Relaxed structures: Fm-3m Cs2PbCl6(110) on Fm-3m PbSe(110)

1 cell of Cs2PbCl6(110) on 3 of PbSe(110), with [1-10] along [1-1-2]; the film is strained by +2.6% and +2.6% in the plane and −1.1% along its normal. The learned potential PET-MAD placed the film on the substrate, for up to three pairs of terminations. DFT then relaxed up to 6 Å on each side of the interface, with the rest of the substrate held and the rest of the film rigid, and the same atoms of each slab alone.

The interface (30 Cl, 10 Cs, 38 Pb and 33 Se atoms), relaxed in r2SCAN+rVV10:
111
Lattice="4.3452 6.145 0 -8.6904 6.145 0 0 0 56" pbc="T T F"
Se -0.003 2.987 7.031
Se -4.348 9.132 7.031
Se -0.003 9.132 7.031
Pb 0.002 0.197 7.069
Pb -4.344 6.342 7.069
Pb 0.002 6.342 7.069
Pb -2.175 3.083 8.975
Pb 2.17 3.083 8.975
Se -6.516 6.138 8.999
Se -2.171 6.138 8.999
Se 2.174 6.138 8.999
Pb -2.175 9.228 8.975
Pb 0.001 0.026 11.383
Se 0.002 3.039 11.384
Pb -4.344 6.171 11.383
Pb 0.001 6.171 11.383
Se -4.343 9.184 11.384
Se 0.002 9.185 11.384
Pb -2.173 3.072 13.465
Pb 2.173 3.073 13.465
Se -6.518 6.145 13.465
Se -2.173 6.145 13.465
Se 2.173 6.145 13.465
Pb -2.173 9.217 13.465
Pb 0 0 15.638
Se -4.345 3.072 15.638
Se 0 3.072 15.638
Pb -4.345 6.145 15.638
Pb 0 6.145 15.638
Se -4.345 9.217 15.638
Pb -2.173 3.072 17.81
Pb 2.173 3.073 17.81
Se -6.518 6.145 17.81
Se -2.173 6.145 17.81
Se 2.173 6.145 17.81
Pb -2.173 9.217 17.81
Pb 0 0 19.983
Se -4.345 3.072 19.983
Se 0 3.072 19.983
Pb -4.345 6.145 19.983
Pb 0 6.145 19.983
Se -4.345 9.217 19.983
Pb -2.173 3.072 22.155
Pb 2.173 3.073 22.155
Se -6.518 6.145 22.155
Se -2.173 6.145 22.155
Se 2.173 6.145 22.155
Pb -2.173 9.217 22.155
Se -4.346 9.22 24.245
Se -4.346 3.075 24.26
Se -0.001 3.073 24.256
Pb -4.343 6.151 24.35
Pb -0.001 6.157 24.351
Pb 4.335 6.151 24.35
Se -6.529 6.165 26.454
Se -2.152 6.16 26.463
Se 2.154 6.153 26.5
Pb -2.161 3.079 26.688
Pb 2.158 3.094 26.669
Pb -2.191 9.243 26.674
Se 0.032 3.082 28.57
Pb -4.32 6.162 28.637
Se -4.376 9.227 28.574
Se -0.024 9.231 28.564
Pb -0.034 0.07 28.693
Pb -0.026 6.188 28.818
Cl 2.164 6.602 30.513
Cl -6.447 6.031 30.55
Cl -2.271 6.216 30.661
Pb -4.609 8.347 32.133
Cs -4.279 3.62 32.432
Cl 1.976 3.609 32.78
Cs 0.069 0.584 33.106
Cl -3.087 9.649 33.891
Cl -5.144 6.613 34.047
Cl -1.314 3.732 34.491
Cl 0.973 6.917 34.486
Cl -4.488 3.748 36.234
Cs -2.401 6.931 36.233
Pb -2.417 2.302 36.295
Cs 1.966 3.814 36.256
Cl -0.312 0.828 36.431
Cl -1.38 3.789 38.064
Cl -5.626 6.962 38.115
Cl 0.889 6.965 38.066
Cl -3.56 9.935 38.115
Cs -0.225 0.758 39.906
Cs -4.61 3.848 39.906
Cl 2.026 3.781 39.906
Cl -2.515 6.971 39.905
Pb -4.591 8.447 39.905
Cl -1.387 3.79 41.743
Cl -5.629 6.965 41.694
Cl 0.892 6.962 41.743
Cl -3.553 9.934 41.692
Cl -0.342 0.826 43.533
Pb -2.418 2.302 43.533
Cl -4.492 3.781 43.534
Cs 1.908 3.848 43.533
Cs -2.398 6.903 43.534
Cl -5.622 6.991 45.344
Cl -3.571 9.902 45.342
Cl -1.385 3.753 45.36
Cl 0.891 6.996 45.361
Cs -0.092 0.653 47.071
Cl 2.012 3.766 47.128
Cs -4.756 3.954 47.062
Cl -2.515 6.977 47.124
Pb -4.594 8.447 47.196
Cl -5.674 6.92 48.878
Cl -3.513 9.968 48.884

The strained slab of Fm-3m Cs2PbCl6(110) alone (30 Cl, 10 Cs and 5 Pb atoms), relaxed in r2SCAN+rVV10:
45
Lattice="4.3452 6.145 0 -8.6904 6.145 0 0 0 32" pbc="T T F"
Cl -5.694 6.926 7.028
Cl -3.53 9.991 7.025
Pb -4.61 8.459 8.706
Cl 1.999 3.785 8.803
Cl -2.528 6.988 8.8
Cs -0.093 0.658 8.87
Cs -4.779 3.97 8.864
Cl -1.407 3.779 10.553
Cl -5.635 7.006 10.581
Cl 0.88 7.001 10.555
Cl -3.581 9.914 10.578
Cl -0.349 0.852 12.395
Pb -2.436 2.319 12.372
Cl -4.524 3.786 12.392
Cs 1.902 3.864 12.377
Cs -2.426 6.921 12.376
Cl -1.398 3.805 14.159
Cl -5.644 6.979 14.21
Cl 0.87 6.981 14.161
Cl -3.578 9.952 14.21
Cs -0.243 0.774 16
Cl 2.008 3.798 16.001
Cs -4.628 3.865 16
Cl -2.533 6.987 15.999
Pb -4.609 8.463 16
Cl -1.405 3.807 17.838
Cl -5.647 6.981 17.789
Cl 0.874 6.979 17.838
Cl -3.571 9.95 17.787
Cl -0.36 0.842 19.627
Pb -2.436 2.318 19.627
Cl -4.51 3.798 19.629
Cs 1.89 3.865 19.628
Cs -2.416 6.919 19.628
Cl -5.64 7.007 21.439
Cl -3.589 9.918 21.437
Cl -1.404 3.77 21.455
Cl 0.873 7.013 21.455
Cs -0.11 0.669 23.166
Cl 1.994 3.782 23.222
Cs -4.774 3.97 23.156
Cl -2.533 6.994 23.219
Pb -4.612 8.464 23.291
Cl -5.692 6.937 24.973
Cl -3.531 9.985 24.979
